Relaxed point defects in BiGa2S4 (P4/nnc)

Each is one defect in a periodic cell, named by the atoms that it adds and removes. Nearby atoms may have rearranged, and its site needn't be the most stable one. Unless it was free, the lattice is the bulk crystal's, which may come from another functional.

Cr in place of one Bi atom (Bi7CrGa16S32, charge +1, atomic moments summing to 3.4 μB), loosely relaxed in r2SCAN:
56
Lattice="7.5939 7.5939 0 -7.5939 7.5939 0 0 0 12.1129" pbc="T T T"
Ga -1.784 1.986 0.023
Ga 1.932 5.529 0.024
Ga -5.73 5.855 0.022
Ga -2.003 9.403 0.021
Bi 1.899 9.501 1.393
S -0.381 0.947 1.54
S -3.092 3.129 1.509
S 3.085 6.88 1.478
S -0.694 8.277 1.518
S -3.41 10.452 1.527
S 0.71 12.116 1.489
Cr 1.901 1.904 1.632
S 0.921 4.165 1.577
S -4.716 7.236 1.564
Ga -1.808 2.022 3.036
Ga 2.02 5.597 3.043
Ga -5.804 5.811 3.04
Ga -1.992 9.383 3.036
S 0.756 6.879 4.487
S 4.52 8.339 4.479
Bi 1.899 9.503 4.541
S -0.731 10.664 4.476
S 3.053 12.121 4.483
Bi 1.901 1.909 4.631
S -0.655 3.202 4.619
S 3.211 4.462 4.623
S -3.142 8.199 4.616
S 0.603 14.544 4.623
Ga -1.891 1.903 6.057
Ga 1.946 5.709 6.065
Ga -1.904 9.498 6.051
Ga 1.857 13.278 6.063
Bi -1.898 5.694 7.034
Bi -1.901 13.28 7.536
S -3.09 3.164 7.574
S 0.639 4.524 7.55
S -4.431 6.857 7.558
S 3.118 6.929 7.615
S -0.699 8.221 7.555
S 6.899 8.271 7.577
S -3.101 10.7 7.589
S 0.684 12.047 7.602
Ga -1.865 1.915 9.092
Ga 1.874 5.703 9.098
Ga -1.914 9.456 9.088
Ga 1.917 13.266 9.097
Bi -1.894 5.686 10.268
S 3.135 4.442 10.534
S 0.653 14.526 10.531
S -0.645 3.211 10.557
S -3.134 8.165 10.557
S -4.428 4.572 10.693
S 0.626 6.807 10.694
S 4.586 8.304 10.663
S -0.77 10.667 10.656
Bi -1.896 13.278 10.672

Cr in place of one Bi atom (Bi7CrGa16S32, charge -1, atomic moments summing to 3.3 μB), loosely relaxed in r2SCAN:
56
Lattice="7.5939 7.5939 0 -7.5939 7.5939 0 0 0 12.1129" pbc="T T T"
Ga -1.775 1.95 0.002
Ga -2.016 9.443 0.004
Bi 1.901 9.498 1.385
S -0.399 0.936 1.521
S -3.095 3.115 1.482
S 0.934 4.201 1.531
S 3.113 6.893 1.47
S -4.727 7.196 1.518
S -0.696 8.285 1.487
S -3.391 10.464 1.519
S 0.689 12.099 1.478
Cr 1.901 1.903 1.634
Ga -1.784 2.018 3.022
Ga 2.023 5.591 3.02
Ga -5.806 5.813 3.018
Ga -2.008 9.382 3.023
S 0.761 6.883 4.468
S 4.517 8.346 4.468
Bi 1.904 9.499 4.517
S -0.718 10.645 4.472
S 3.047 12.113 4.468
S -0.662 3.199 4.613
S 3.204 4.469 4.613
S -3.131 8.196 4.611
S 0.606 14.527 4.612
Bi -5.688 9.496 4.704
Ga -1.902 1.934 6.043
Ga 1.938 5.704 6.047
Ga -1.89 9.457 6.046
Ga 1.863 13.283 6.046
Bi -1.9 5.692 7.49
Bi -1.902 13.281 7.49
S 0.684 4.522 7.567
S -4.479 6.873 7.568
S 3.135 6.943 7.578
S -0.653 8.254 7.575
S 6.873 8.267 7.559
S -3.078 10.701 7.569
S 4.455 10.721 7.578
S 0.666 12.042 7.574
Ga 1.911 5.715 9.076
Ga -1.883 9.473 9.078
Ga 5.686 9.493 9.074
Ga 1.886 13.272 9.074
S -0.656 3.155 10.525
S 3.157 4.448 10.521
S -3.136 8.228 10.535
S 0.636 14.53 10.523
S -4.493 4.541 10.644
Bi -1.896 5.69 10.645
S 0.696 6.845 10.649
S 4.548 8.286 10.649
S -0.744 10.69 10.646
Bi -1.898 13.283 10.646
Ga 1.947 5.563 12.111
Ga -5.742 5.822 12.108

Cr in place of one Bi atom (Bi7CrGa16S32, charge -3, atomic moments summing to 3.3 μB), loosely relaxed in r2SCAN:
56
Lattice="7.5939 7.5939 0 -7.5939 7.5939 0 0 0 12.1129" pbc="T T T"
Ga 1.894 5.635 0.022
Ga -1.956 9.469 0.04
Bi 1.877 9.543 1.385
S -0.489 0.867 1.501
S -3.117 3.123 1.47
S 0.835 4.301 1.51
S 3.08 6.943 1.495
S -4.62 7.099 1.48
S -0.682 8.273 1.529
S -3.299 10.537 1.511
S 0.67 12.11 1.472
Cr 1.885 1.892 1.806
Ga -1.817 1.975 2.988
Ga 1.932 5.635 2.998
Ga -5.721 5.783 2.981
Ga -1.985 9.448 3.02
S 0.709 6.902 4.505
S 4.512 8.311 4.466
S -0.678 10.647 4.509
S 3.086 12.077 4.469
S -0.679 3.169 4.577
S 3.146 4.494 4.57
S -6.913 6.926 4.566
S -3.129 8.242 4.593
Bi 1.913 9.479 4.572
Bi 1.903 1.913 4.666
Ga -1.913 1.918 6.02
Ga 1.922 5.713 6.04
Ga 1.893 13.263 6.019
Ga -1.89 9.461 6.057
Bi 5.691 5.701 7.367
Bi -1.901 5.671 7.496
S 6.881 8.274 7.524
S 0.661 12.049 7.535
S 0.692 4.517 7.573
S -4.478 6.86 7.561
S 3.124 6.942 7.559
S -0.673 8.248 7.591
S -3.071 10.703 7.572
S 4.457 10.701 7.571
Ga 1.928 5.718 9.082
Ga -1.869 9.499 9.101
Ga 5.686 9.458 9.066
Ga 1.872 13.251 9.06
S -0.678 3.132 10.53
S 0.658 14.504 10.529
S -4.491 4.504 10.607
S 3.14 4.497 10.588
S 0.683 6.886 10.612
S -3.098 8.246 10.571
S 4.537 8.258 10.626
Bi -1.897 5.685 10.68
S -0.682 10.675 10.659
Bi -1.88 13.255 10.793
Ga -1.815 1.916 12.111
Ga -5.714 5.79 12.101

Cr in place of one Bi atom (Bi7CrGa16S32, charge -2, atomic moments summing to 3.9 μB), loosely relaxed in r2SCAN:
56
Lattice="7.5939 7.5939 0 -7.5939 7.5939 0 0 0 12.1129" pbc="T T T"
Ga -1.811 1.932 0.007
Ga 1.914 5.625 0.009
Ga -5.723 5.773 0.007
Ga -1.97 9.47 0.02
Bi 1.902 9.5 1.411
S -0.471 0.877 1.497
S -3.101 3.13 1.491
S 0.873 4.284 1.506
S 3.117 6.92 1.485
S -4.654 7.111 1.49
S -0.683 8.276 1.506
S -3.309 10.537 1.498
S 0.678 12.085 1.496
Cr 1.894 1.897 1.785
Ga -1.791 1.979 2.996
Ga 1.971 5.612 3.001
Ga -5.751 5.797 3.001
Ga -1.998 9.435 3.004
S 0.744 6.906 4.485
S 4.503 8.322 4.461
Bi 1.908 9.503 4.53
S -0.698 10.663 4.488
S 3.085 12.1 4.475
S -0.679 3.17 4.599
S 3.179 4.486 4.586
S -3.122 8.229 4.588
S 0.639 14.507 4.596
Bi 1.903 1.903 4.694
Ga 1.938 5.711 6.037
Ga -1.882 9.457 6.037
Ga 5.674 9.51 6.026
Ga 1.882 13.267 6.034
Bi -1.899 5.676 7.485
Bi -1.898 13.273 7.51
S 0.692 4.527 7.559
S -4.477 6.861 7.565
S 3.14 6.94 7.576
S -0.658 8.246 7.565
S 6.861 8.27 7.559
S -3.072 10.694 7.571
S 4.438 10.706 7.551
S 0.675 12.034 7.565
Ga 1.898 5.732 9.076
Ga -1.868 9.467 9.079
Ga 5.663 9.501 9.067
Ga 1.897 13.253 9.074
S -0.69 3.149 10.533
S 3.134 4.482 10.54
S 0.647 14.493 10.533
S -4.49 4.503 10.632
S 0.685 6.89 10.626
S -3.11 8.247 10.559
S 4.52 8.277 10.624
S -0.711 10.697 10.62
Bi -1.904 13.277 10.646
Bi -1.906 5.704 10.708

Cr in place of one Bi atom (Bi7CrGa16S32, atomic moments summing to 2.7 μB), loosely relaxed in r2SCAN:
56
Lattice="7.5939 7.5939 0 -7.5939 7.5939 0 0 0 12.1129" pbc="T T T"
Bi 1.898 9.5 1.389
S -0.39 0.928 1.534
S -3.085 3.118 1.485
S 0.928 4.191 1.541
S 3.113 6.887 1.478
S -4.718 7.209 1.527
S -0.705 8.28 1.489
S -3.401 10.469 1.53
S 0.688 12.111 1.486
Cr 1.9 1.902 1.596
Ga -1.798 2.023 3.026
Ga 2.026 5.604 3.028
Ga -1.997 9.376 3.026
Ga 1.786 13.401 3.024
S 0.759 6.878 4.471
S 4.522 8.346 4.466
Bi 1.903 9.5 4.532
S -0.727 10.646 4.469
S 3.049 12.122 4.465
Bi 1.902 1.907 4.607
S -0.653 3.205 4.605
S 3.205 4.459 4.608
S -3.144 8.193 4.602
S 0.606 14.545 4.606
Ga -1.9 1.93 6.05
Ga -1.894 9.463 6.049
Ga 1.932 5.703 6.057
Ga 1.869 13.287 6.052
Bi -1.901 5.69 7.516
Bi -1.902 13.281 7.516
S 0.687 4.495 7.557
S -4.479 6.892 7.561
S 3.13 6.926 7.589
S -0.668 8.258 7.576
S 6.896 8.271 7.55
S -3.096 10.7 7.561
S 4.468 10.715 7.584
S 0.67 12.054 7.576
Ga -1.879 1.899 9.077
Ga 1.912 5.679 9.081
Ga -1.905 9.471 9.079
Ga 1.884 13.294 9.075
S -0.633 3.161 10.532
S 3.163 4.425 10.533
S -3.156 8.221 10.538
S 0.628 14.548 10.527
Bi -1.894 5.689 10.626
Bi -1.896 13.281 10.629
S -4.502 4.559 10.651
S 0.704 6.826 10.653
S 4.57 8.293 10.656
S -0.76 10.682 10.651
Ga -1.764 1.967 12.11
Ga 1.964 5.557 12.108
Ga -5.759 5.832 12.103
Ga -2.026 9.425 12.11

Cr in place of one Bi atom (Bi7CrGa16S32, charge +2, atomic moments summing to 4.1 μB), loosely relaxed in r2SCAN:
56
Lattice="7.5939 7.5939 0 -7.5939 7.5939 0 0 0 12.1129" pbc="T T T"
Ga -1.815 1.993 0.025
Ga 1.927 5.551 0.024
Ga -5.727 5.84 0.023
Ga -1.974 9.403 0.019
Cr 1.902 1.903 1.343
Bi 1.898 9.507 1.433
S -0.367 0.935 1.506
S -3.079 3.129 1.547
S 3.07 6.869 1.513
S -4.698 7.255 1.539
S -3.42 10.472 1.489
S 0.717 12.137 1.523
S 0.904 4.148 1.55
S -0.707 8.283 1.55
Ga -1.792 1.992 3.045
Ga -2.004 9.42 3.039
Ga 1.987 5.582 3.051
Ga -5.778 5.832 3.05
Bi 1.896 1.911 4.198
S -4.53 4.543 4.495
S 0.746 6.864 4.506
S 4.531 8.325 4.491
S -0.739 10.675 4.493
S -0.58 3.132 4.646
S 3.14 4.372 4.646
S -3.221 8.274 4.635
Bi 1.899 9.504 4.576
S -6.919 7.04 4.655
Ga -5.684 5.706 6.093
Ga 1.904 5.687 6.094
Ga 5.72 9.446 6.086
Ga -1.919 9.535 6.079
Bi -1.897 5.686 7.063
S -0.714 8.22 7.545
Bi -1.899 13.279 7.546
S -3.077 3.156 7.558
S 0.621 4.509 7.586
S -4.402 6.865 7.598
S 3.109 6.912 7.605
S 6.911 8.259 7.621
S -3.113 10.709 7.622
S 0.698 12.063 7.588
Ga -1.881 1.916 9.107
Ga 1.873 5.704 9.109
Ga -1.905 9.455 9.099
Ga 1.923 13.258 9.11
Bi -1.897 5.684 10.278
S 0.658 14.52 10.543
S -0.662 3.216 10.573
S 3.128 4.445 10.551
S -3.12 8.164 10.571
S -4.424 4.557 10.705
S 0.615 6.816 10.696
S 4.563 8.304 10.673
S -0.747 10.665 10.659
Bi -1.896 13.274 10.702
